Relaxed structures from a DFT study of the bcc Mo(110) / 3 atomic planes of O-terminated monoclinic MoO2(010) / bcc Mo(110) junction

They can include metastable forms and reference structures, such as a clean host or a free molecule. Learned potentials proposed many of the starting structures, and made any amorphous part.

The stack (Mo125O12), relaxed in r2SCAN under constraints:
137
Lattice="5.497 0 0 -2.8518 15.0243 0 0 0 36" pbc="T T F"
Mo 1.824 1.252 6.5
Mo 4.572 1.252 6.5
Mo -0.026 3.756 6.5
Mo 2.723 3.756 6.5
Mo 0.873 6.26 6.5
Mo 3.622 6.26 6.5
Mo -0.976 8.764 6.5
Mo 1.772 8.764 6.5
Mo -0.077 11.268 6.5
Mo 2.671 11.268 6.5
Mo -1.927 13.772 6.5
Mo 0.822 13.772 6.5
Mo 0 0 8.747
Mo 2.749 0 8.747
Mo 0.899 2.504 8.747
Mo 3.647 2.504 8.747
Mo -0.951 5.008 8.747
Mo 1.798 5.008 8.747
Mo -0.052 7.512 8.747
Mo 2.697 7.512 8.747
Mo -1.901 10.016 8.747
Mo 0.847 10.016 8.747
Mo -1.002 12.52 8.747
Mo 1.746 12.52 8.747
Mo 1.811 1.258 11
Mo 4.565 1.259 10.987
Mo -0.03 3.756 10.989
Mo 2.722 3.758 11.004
Mo 0.882 6.253 10.981
Mo 3.638 6.267 10.999
Mo -0.971 8.766 10.985
Mo 1.774 8.76 10.98
Mo -0.076 11.278 10.983
Mo 2.671 11.27 10.982
Mo -1.949 13.774 10.994
Mo 0.806 13.774 10.991
Mo 3.653 2.475 13.248
Mo 1.803 4.993 13.232
Mo -0.007 7.505 13.246
Mo 2.708 7.492 13.232
Mo -1.893 10.011 13.197
Mo 0.87 10.026 13.201
Mo -1.045 12.496 13.231
Mo 1.705 12.51 13.247
Mo -0.134 15.001 13.227
Mo 2.609 15.016 13.243
Mo 0.887 2.485 13.258
Mo -0.922 4.982 13.257
Mo -0.863 8.829 15.333
Mo 3.667 6.291 15.424
Mo -2.025 13.799 15.448
Mo 1.789 1.266 15.476
Mo 2.708 3.784 15.45
Mo 1.882 8.718 15.541
Mo 2.518 11.266 15.454
Mo 0.629 13.711 15.513
Mo 4.423 1.141 15.577
Mo -0.112 3.62 15.628
Mo 0.832 6.175 15.617
Mo -0.24 11.221 15.57
O 3.496 7.943 16.745
O 2.085 12.906 16.749
O 0.499 0.352 16.78
O 1.473 2.846 16.798
O 2.408 5.393 16.769
Mo -0.125 7.638 17.582
Mo 4.141 4.728 17.698
Mo 1.08 9.857 17.72
O -0.436 11.064 17.746
Mo 3.28 2.398 17.773
Mo -1.869 12.392 17.915
Mo -0.769 14.64 17.938
O 0.361 4.353 18.849
O 4.192 6.512 18.806
O 4.957 1.789 18.856
O 1.381 6.89 18.929
O 1.058 14.307 18.861
O 2.556 9.467 18.987
Mo 1.013 1.007 20.045
Mo 1.997 3.629 20.021
Mo 2.637 13.515 20.047
Mo -0.9 10.873 20.083
Mo 3.641 0.921 20.167
Mo 4.632 3.393 20.173
Mo 2.838 5.995 20.188
Mo 1.133 8.483 20.226
Mo 1.882 10.992 20.212
Mo -0.133 13.331 20.21
Mo 0.106 5.973 20.256
Mo -1.009 14.689 22.344
Mo 0.043 2.183 22.366
Mo 2.758 2.217 22.361
Mo 0.939 4.685 22.406
Mo 3.694 4.71 22.407
Mo -0.897 7.238 22.37
Mo 1.862 7.227 22.403
Mo -0.027 9.707 22.357
Mo 2.755 9.718 22.394
Mo -1.883 12.193 22.392
Mo 0.861 12.214 22.411
Mo 1.757 14.71 22.372
Mo 0.944 0.929 24.628
Mo 3.688 0.923 24.611
Mo 1.844 3.431 24.638
Mo 4.591 3.429 24.625
Mo 2.75 5.939 24.634
Mo 0.004 5.951 24.617
Mo 3.657 8.445 24.637
Mo 0.906 8.452 24.633
Mo -0.952 10.945 24.642
Mo 1.797 10.946 24.62
Mo -0.057 13.442 24.628
Mo 2.697 13.452 24.629
Mo 0.023 2.182 26.872
Mo 2.772 2.182 26.872
Mo 0.922 4.687 26.872
Mo 3.671 4.687 26.872
Mo -0.927 7.191 26.872
Mo 1.821 7.191 26.872
Mo -0.028 9.695 26.872
Mo 2.72 9.695 26.872
Mo -1.878 12.199 26.872
Mo 0.871 12.199 26.872
Mo -0.979 14.703 26.872
Mo 1.77 14.703 26.872
Mo 0.948 0.93 29.119
Mo 3.697 0.93 29.119
Mo 1.847 3.435 29.119
Mo 4.596 3.435 29.119
Mo -0.002 5.939 29.119
Mo 2.746 5.939 29.119
Mo 0.896 8.443 29.119
Mo 3.645 8.443 29.119
Mo -0.953 10.947 29.119
Mo 1.795 10.947 29.119
Mo -0.054 13.451 29.119
Mo 2.694 13.451 29.119

One of the parted halves (Mo66O12), relaxed in r2SCAN with the first 24 atoms held:
78
Lattice="5.497 0 0 -2.8518 15.0243 0 0 0 36" pbc="T T F"
Mo 1.824 1.252 6.5
Mo 4.572 1.252 6.5
Mo -0.026 3.756 6.5
Mo 2.723 3.756 6.5
Mo 0.873 6.26 6.5
Mo 3.622 6.26 6.5
Mo -0.976 8.764 6.5
Mo 1.772 8.764 6.5
Mo -0.077 11.268 6.5
Mo 2.671 11.268 6.5
Mo -1.927 13.772 6.5
Mo 0.822 13.772 6.5
Mo 0 0 8.747
Mo 2.749 0 8.747
Mo 0.899 2.504 8.747
Mo 3.647 2.504 8.747
Mo -0.951 5.008 8.747
Mo 1.798 5.008 8.747
Mo -0.052 7.512 8.747
Mo 2.697 7.512 8.747
Mo -1.901 10.016 8.747
Mo 0.847 10.016 8.747
Mo -1.002 12.52 8.747
Mo 1.746 12.52 8.747
Mo 1.819 1.254 10.996
Mo 4.575 1.263 11.008
Mo -0.028 3.76 11.002
Mo 2.717 3.75 10.991
Mo 0.876 6.261 10.995
Mo 3.619 6.251 10.988
Mo -0.985 8.761 10.978
Mo 1.764 8.761 10.974
Mo -0.076 11.278 10.981
Mo 2.668 11.274 10.979
Mo -1.935 13.775 10.989
Mo 0.818 13.792 10.992
Mo 4.535 4.996 13.238
Mo -0.075 7.497 13.226
Mo 2.7 7.485 13.242
Mo 0.821 9.997 13.195
Mo 3.58 9.991 13.186
Mo -0.998 12.508 13.228
Mo 1.741 12.514 13.236
Mo -0.116 15.005 13.242
Mo 0.91 2.48 13.264
Mo 3.646 2.487 13.254
Mo 1.815 4.98 13.254
Mo -2.835 14.991 13.271
Mo 4.541 1.264 15.441
Mo 0.865 6.341 15.427
Mo 1.72 8.864 15.369
Mo 2.585 11.32 15.369
Mo -0.04 3.826 15.458
Mo -0.313 11.164 15.497
Mo 0.759 13.779 15.456
Mo 1.736 1.152 15.591
Mo 2.642 3.663 15.623
Mo -1.082 8.646 15.561
Mo 3.512 6.184 15.669
Mo -2.008 13.651 15.747
O 1.261 10.499 16.694
O 3.33 0.339 16.832
O 0.564 7.937 16.777
O 4.336 2.828 16.857
O -0.277 5.413 16.87
O -0.326 12.744 16.878
Mo 0.696 2.416 17.573
Mo 2.347 7.523 17.591
Mo 1.501 4.838 17.716
Mo 3.597 9.926 17.813
Mo 1.517 12.271 17.77
Mo 2.216 14.873 17.79
O -0.528 9.593 18.728
O 0.735 0.771 18.805
O 2.537 11.209 18.847
O 1.756 3.45 18.908
O 1.202 13.719 18.907
O 1.886 6.367 18.952

One of the parted halves (Mo60), relaxed in r2SCAN with the first 24 atoms held:
60
Lattice="5.497 0 0 -2.8518 15.0243 0 0 0 36" pbc="T T F"
Mo 0.136 2.309 26.823
Mo 2.885 2.309 26.823
Mo 1.035 4.814 26.823
Mo 3.783 4.814 26.823
Mo -0.815 7.318 26.823
Mo 1.934 7.318 26.823
Mo 0.084 9.822 26.823
Mo 2.833 9.822 26.823
Mo -1.765 12.326 26.823
Mo 0.983 12.326 26.823
Mo -0.866 14.83 26.823
Mo 1.882 14.83 26.823
Mo 1.061 1.057 29.07
Mo 3.809 1.057 29.07
Mo 1.96 3.561 29.07
Mo 4.708 3.561 29.07
Mo 0.11 6.066 29.07
Mo 2.859 6.066 29.07
Mo 1.009 8.57 29.07
Mo 3.758 8.57 29.07
Mo -0.84 11.074 29.07
Mo 1.908 11.074 29.07
Mo 0.059 13.578 29.07
Mo 2.807 13.578 29.07
Mo 1.061 1.058 20.179
Mo 3.809 1.058 20.178
Mo 1.961 3.562 20.179
Mo 4.71 3.562 20.179
Mo 0.11 6.066 20.178
Mo 2.859 6.065 20.179
Mo 1.011 8.57 20.179
Mo 3.759 8.57 20.178
Mo -0.842 11.074 20.179
Mo 1.909 11.075 20.179
Mo 0.06 13.578 20.179
Mo 2.808 13.579 20.179
Mo 0.136 2.31 22.324
Mo 2.885 2.31 22.324
Mo 1.035 4.814 22.324
Mo 3.784 4.814 22.324
Mo -0.814 7.318 22.324
Mo 1.934 7.318 22.324
Mo 0.085 9.822 22.324
Mo 2.833 9.822 22.324
Mo -1.765 12.326 22.324
Mo 0.984 12.326 22.324
Mo -0.866 14.83 22.324
Mo 1.883 14.83 22.324
Mo 1.061 1.058 24.578
Mo 3.81 1.058 24.578
Mo 1.96 3.561 24.578
Mo 4.708 3.562 24.578
Mo 0.111 6.066 24.578
Mo 2.859 6.066 24.578
Mo 1.009 8.57 24.578
Mo 3.758 8.569 24.578
Mo -0.84 11.074 24.578
Mo 1.909 11.074 24.578
Mo 0.059 13.578 24.578
Mo 2.807 13.578 24.578
